Relaxed crystal structures

CeVN2 (Pmmn), relaxed in r2SCAN:
{"group": "Pmmn", "origin": 2, "cell": {"a": 3.237, "b": 3.908, "c": 7.693}, "sites": [["Ce", "2a", 0.25, 0.25, 0.1619], ["V", "2a", 0.25, 0.25, 0.5763], ["N", "2a", 0.25, 0.25, 0.8501], ["N", "2b", 0.25, 0.75, 0.5871]]}

KVN2 (Pbca), relaxed in r2SCAN:
{"group": "Pbca", "cell": {"a": 5.609, "b": 11.293, "c": 15.886}, "sites": [["K", "8c", 0.2029, 0.2428, 0.1863], ["K", "8c", 0.2521, 0.5061, 0.5619], ["V", "8c", 0.2207, 0.2392, 0.4371], ["V", "8c", 0.2512, 0.5058, 0.8118], ["N", "8c", 0.048, 0.5141, 0.2251], ["N", "8c", 0.0711, 0.7206, 0.0178], ["N", "8c", 0.186, 0.6013, 0.3922], ["N", "8c", 0.2126, 0.1514, 0.8551]]}
